Relaxed structures: C2/c CaGa4O7(20-1) on R-3m Al4C3(0001)

1 cell of CaGa4O7(20-1) on 7 of Al4C3(0001), with [1-12] along [41-50]; the film is strained by +2.4% and −3.4% in the plane and +0.5% along its normal. The learned potential PET-MAD placed the film on the substrate, for up to three pairs of terminations. DFT then relaxed up to 6 Å on each side of the interface, with the rest of the substrate held and the rest of the film rigid, and the same atoms of each slab alone.

The interface (84 Al, 63 C, 8 Ca, 32 Ga and 56 O atoms), relaxed in r2SCAN+rVV10:
243
Lattice="-1.6652 8.6527 0 -6.6608 -5.7685 0 0 0 57.6" pbc="T T F"
Al -6.663 -3.85 6.796
Al -4.997 -0.966 6.796
Al -1.667 -0.966 6.796
Al -6.662 1.918 6.796
Al -3.332 1.918 6.796
Al -4.997 4.802 6.796
Al -1.667 4.802 6.796
C -4.997 -2.89 7.033
C -6.663 -0.005 7.033
C -3.332 -0.005 7.033
C -4.997 2.879 7.033
C -1.667 2.879 7.033
C -3.332 5.763 7.033
C -1.667 8.647 7.033
Al -4.994 -2.888 8.975
Al -6.659 -0.004 8.975
Al -3.329 -0.004 8.975
Al -8.324 2.881 8.975
Al -4.994 2.881 8.975
Al -1.663 2.881 8.975
Al -3.329 5.765 8.975
C -6.661 -3.849 9.982
C -4.996 -0.965 9.982
C -1.665 -0.965 9.982
C -6.661 1.919 9.982
C -3.33 1.919 9.982
C -4.996 4.804 9.982
C -1.665 4.804 9.982
Al -6.66 -1.928 10.963
Al -3.329 -1.928 10.963
Al -4.994 0.957 10.963
Al -1.664 0.957 10.963
Al -6.66 3.841 10.963
Al -3.329 3.841 10.963
Al -1.664 6.725 10.963
C -6.661 -1.923 12.872
C -3.33 -1.923 12.872
C -4.996 0.961 12.872
C -1.665 0.961 12.872
C -6.661 3.846 12.872
C -3.33 3.846 12.872
C -1.665 6.73 12.872
Al -6.661 -3.846 13.21
Al -4.996 -0.961 13.21
Al -1.665 -0.961 13.21
Al -6.661 1.923 13.21
Al -3.33 1.923 13.21
Al -4.996 4.807 13.21
Al -1.665 4.807 13.21
Al -6.661 -1.923 15.028
Al -3.33 -1.923 15.028
Al -4.996 0.961 15.028
Al -1.665 0.961 15.028
Al -6.661 3.846 15.028
Al -3.33 3.846 15.028
Al -1.665 6.73 15.028
C -6.661 -3.846 15.365
C -4.996 -0.961 15.365
C -1.665 -0.961 15.365
C -6.661 1.923 15.365
C -3.33 1.923 15.365
C -4.996 4.807 15.365
C -1.665 4.807 15.365
Al -6.661 -3.846 17.278
Al -4.996 -0.961 17.278
Al -1.665 -0.961 17.278
Al -6.661 1.923 17.278
Al -3.33 1.923 17.278
Al -4.996 4.807 17.278
Al -1.665 4.807 17.278
C -6.661 -1.923 18.269
C -3.33 -1.923 18.269
C -4.996 0.961 18.269
C -1.665 0.961 18.269
C -6.661 3.846 18.269
C -3.33 3.846 18.269
C -1.665 6.73 18.269
Al -4.996 -2.884 19.26
Al -6.661 0 19.26
Al -3.33 0 19.26
Al 0 0 19.26
Al -4.996 2.884 19.26
Al -1.665 2.884 19.26
Al -3.33 5.768 19.26
C -4.996 -2.884 21.172
C -6.661 0 21.172
C -3.33 0 21.172
C 0 0 21.172
C -4.996 2.884 21.172
C -1.665 2.884 21.172
C -3.33 5.768 21.172
Al -6.661 -1.923 21.509
Al -3.33 -1.923 21.509
Al -4.996 0.961 21.509
Al -1.665 0.961 21.509
Al -6.661 3.846 21.509
Al -3.33 3.846 21.509
Al -1.665 6.73 21.509
Al -4.996 -2.884 23.328
Al -6.661 0 23.328
Al -3.33 0 23.328
Al 0 0 23.328
Al -4.996 2.884 23.328
Al -1.665 2.884 23.328
Al -3.33 5.768 23.328
C -6.661 -1.923 23.665
C -3.33 -1.923 23.665
C -4.996 0.961 23.665
C -1.665 0.961 23.665
C -6.661 3.846 23.665
C -3.33 3.846 23.665
C -1.665 6.73 23.665
Al -6.659 -1.905 25.581
Al -3.347 -1.924 25.57
Al -4.979 0.941 25.577
Al -1.661 0.973 25.585
Al -6.664 3.836 25.563
Al -3.329 3.849 25.587
Al -1.672 6.73 25.579
C -4.998 -2.884 26.523
C -4.992 2.874 26.548
C -6.658 -5.767 26.554
C -6.672 -0.018 26.594
C -3.337 0.009 26.56
C -1.671 2.912 26.629
C -3.318 5.766 26.587
Al -1.714 -0.939 27.534
Al -6.617 1.914 27.527
Al -6.602 -3.831 27.554
Al -4.958 -1.025 27.617
Al -3.376 1.92 27.591
Al -5.05 4.816 27.553
Al -1.657 4.833 27.591
C -1.676 -0.943 29.449
C -6.652 1.922 29.44
C -5.043 4.871 29.435
C -6.626 -3.908 29.463
C -4.984 -1.021 29.524
C -3.365 1.946 29.501
Al -1.661 8.6 29.533
C -1.651 4.841 29.617
Al -6.522 0.052 29.74
Al -1.576 2.817 29.705
Al -3.433 5.826 29.658
Al -5.134 3.026 29.891
Al -3.346 -0.095 29.972
Al -5.022 -2.919 30.117
Ga -3.334 2.105 31.441
Ga -1.626 4.747 31.602
O -1.724 2.905 31.85
O -4.81 3.1 31.772
O -5.276 -3.183 31.938
O -3.237 0.325 31.86
O -6.57 -0.565 32.422
Ca -0.332 1.16 32.468
O -2.464 5.882 32.783
Ga -5.495 -1.92 33.188
O -7.248 2.427 33.255
Ga -5.548 3.018 33.414
Ga -7.502 0.67 33.52
Ga -3.425 0.237 33.689
O -4.064 -1.366 34.156
O -1.672 0.364 34.171
O -4.376 1.754 34.276
O -5.519 4.415 34.563
Ca -3.848 5.925 34.599
O -6.435 -2.784 34.676
O -7.188 0.089 35.2
O -2.673 4.008 35.315
Ga -5.247 -3.873 35.694
Ga -0.903 4.13 35.705
Ga -3.662 2.594 35.8
Ga -1.263 0.246 35.937
O -6.186 -5.274 36.341
O -3.223 7.155 36.449
O -2.556 1.363 36.717
Ca -6.776 1.369 36.967
O -5.03 2.853 36.971
O -4.492 -3.107 37.242
O -7.197 -1.817 37.491
O -5.032 -0.032 37.691
Ga -5.458 -1.745 38.117
Ga -5.093 4.266 38.132
Ga -3.491 0.742 38.202
Ga -3.127 6.755 38.218
O -3.55 5.041 38.64
O -1.388 6.827 38.843
O -2.428 -0.537 39.093
O -3.556 2.156 39.364
Ca -1.809 3.639 39.368
O -6.028 3.653 39.631
O -5.311 -2.15 39.898
O -0.687 1.703 40.078
Ga -5.591 -3.873 40.508
Ga -4.93 2.426 40.54
Ga -1.666 0.287 40.59
Ga -7.666 0.819 40.62
O -5.908 1.009 41.049
O -1.286 4.865 41.231
O -2.231 7.714 41.499
Ca -4.787 -0.927 41.761
O -3.041 0.556 41.765
O -4.169 3.249 42.036
O -5.208 -4.113 42.285
O -3.043 -2.328 42.485
Ga -3.104 1.97 42.926
Ga -5.134 4.612 42.91
Ga -1.138 4.459 43.012
Ga -3.168 7.099 42.997
O -1.562 2.744 43.434
O -6.06 -1.238 43.637
O -2.105 5.82 43.887
Ca -6.481 -4.425 44.162
O -1.567 -0.14 44.158
O -4.039 1.357 44.425
O -4.961 4.246 44.691
O -7.025 2.303 44.819
Ga -5.27 2.522 45.235
Ga -2.966 0.129 45.325
Ga -5.676 -1.525 45.404
Ga -1.3 6.644 45.355
O -3.912 -1.312 45.843
O -6.066 -3.203 46.02
O -6.897 -0.38 46.227
Ca -4.486 5.413 46.731
O -2.195 0.914 46.834
O -2.477 6.75 46.785
O -4.875 2.26 46.971
O -2.722 4.038 47.478
Ga -3.165 2.29 47.67
Ga -5.847 -3.585 47.813
Ga -1.183 -0.396 47.818
Ga -1.251 5.035 47.756
O -6.421 -5.248 48.351
O -5.821 4.827 48.354
O -6.788 -2.175 48.655
Ca -6.032 2.602 48.859
O -2.268 -1.059 49.103
O -7.196 0.4 49.08
O -3.697 1.743 49.367
Ga -6.154 -0.907 49.761
Ga -3.442 0.028 49.801
O -4.778 -0.649 50.803

The strained slab of C2/c CaGa4O7(20-1) alone (8 Ca, 32 Ga and 56 O atoms), relaxed in r2SCAN+rVV10:
96
Lattice="-1.6652 8.6527 0 -6.6608 -5.7685 0 0 0 32" pbc="T T F"
O -3.317 0.414 6.509
O -1.901 2.704 6.741
O -4.437 3.73 6.66
O -5.628 -3.688 6.91
Ca -0.781 0.658 6.875
Ga -3.672 2.139 6.906
Ga -2.013 4.409 7.088
O -6.825 -0.869 7.248
O -7.129 2.323 7.419
Ga -6.026 3.797 7.565
O -2.499 6.047 7.556
Ga -5.744 -2.2 7.924
Ga -7.38 0.721 8.149
Ga -3.477 -0.042 8.293
O -4.173 -1.632 8.652
O -1.706 -0.038 8.82
O -4.212 1.626 8.774
O -5.606 4.278 9.298
Ca -3.935 5.902 9.36
O -6.529 -2.832 9.54
O -2.682 3.961 9.821
O -7.222 0.139 9.866
Ga -3.773 2.573 10.327
Ga -5.302 -3.94 10.444
Ga -0.957 4.173 10.42
Ga -1.345 0.201 10.594
O -6.267 -5.348 11.033
O -3.325 7.124 11.159
O -2.632 1.354 11.319
Ca -6.774 1.37 11.652
O -5.028 2.853 11.655
O -4.49 -3.106 11.926
O -7.195 -1.816 12.176
O -5.03 -0.032 12.376
Ga -5.456 -1.744 12.801
Ga -5.091 4.267 12.817
Ga -3.489 0.743 12.887
Ga -3.125 6.756 12.902
O -3.548 5.041 13.325
O -1.386 6.828 13.528
O -2.426 -0.536 13.778
O -3.554 2.156 14.049
Ca -1.807 3.64 14.052
O -6.026 3.654 14.316
O -5.309 -2.15 14.582
O -0.685 1.703 14.763
Ga -5.589 -3.873 15.193
Ga -4.928 2.426 15.224
Ga -1.664 0.288 15.275
Ga -7.663 0.819 15.305
O -5.906 1.009 15.734
O -1.284 4.866 15.915
O -2.229 7.715 16.183
Ca -4.785 -0.927 16.446
O -3.039 0.557 16.45
O -4.167 3.25 16.721
O -5.206 -4.112 16.97
O -3.041 -2.328 17.17
Ga -3.102 1.97 17.611
Ga -5.132 4.612 17.595
Ga -1.136 4.46 17.697
Ga -3.166 7.1 17.681
O -1.56 2.745 18.119
O -6.058 -1.237 18.322
O -2.103 5.82 18.572
Ca -6.479 -4.425 18.846
O -1.565 -0.14 18.843
O -4.037 1.358 19.11
O -4.958 4.246 19.376
O -7.023 2.304 19.504
Ga -5.268 2.523 19.919
Ga -2.963 0.129 20.009
Ga -1.298 6.644 20.04
Ga -5.674 -1.524 20.088
O -3.91 -1.312 20.528
O -6.064 -3.203 20.705
O -6.895 -0.379 20.912
Ca -4.484 5.414 21.415
O -2.193 0.914 21.519
O -2.475 6.751 21.47
O -4.873 2.261 21.656
O -2.72 4.039 22.163
Ga -3.163 2.291 22.355
Ga -1.249 5.035 22.44
Ga -5.845 -3.584 22.498
Ga -1.181 -0.396 22.503
O -6.419 -5.247 23.036
O -5.819 4.827 23.038
O -6.786 -2.175 23.339
Ca -6.03 2.602 23.544
O -2.265 -1.059 23.788
O -7.194 0.4 23.765
O -3.695 1.744 24.052
Ga -6.152 -0.906 24.445
Ga -3.44 0.028 24.486
O -4.776 -0.649 25.488
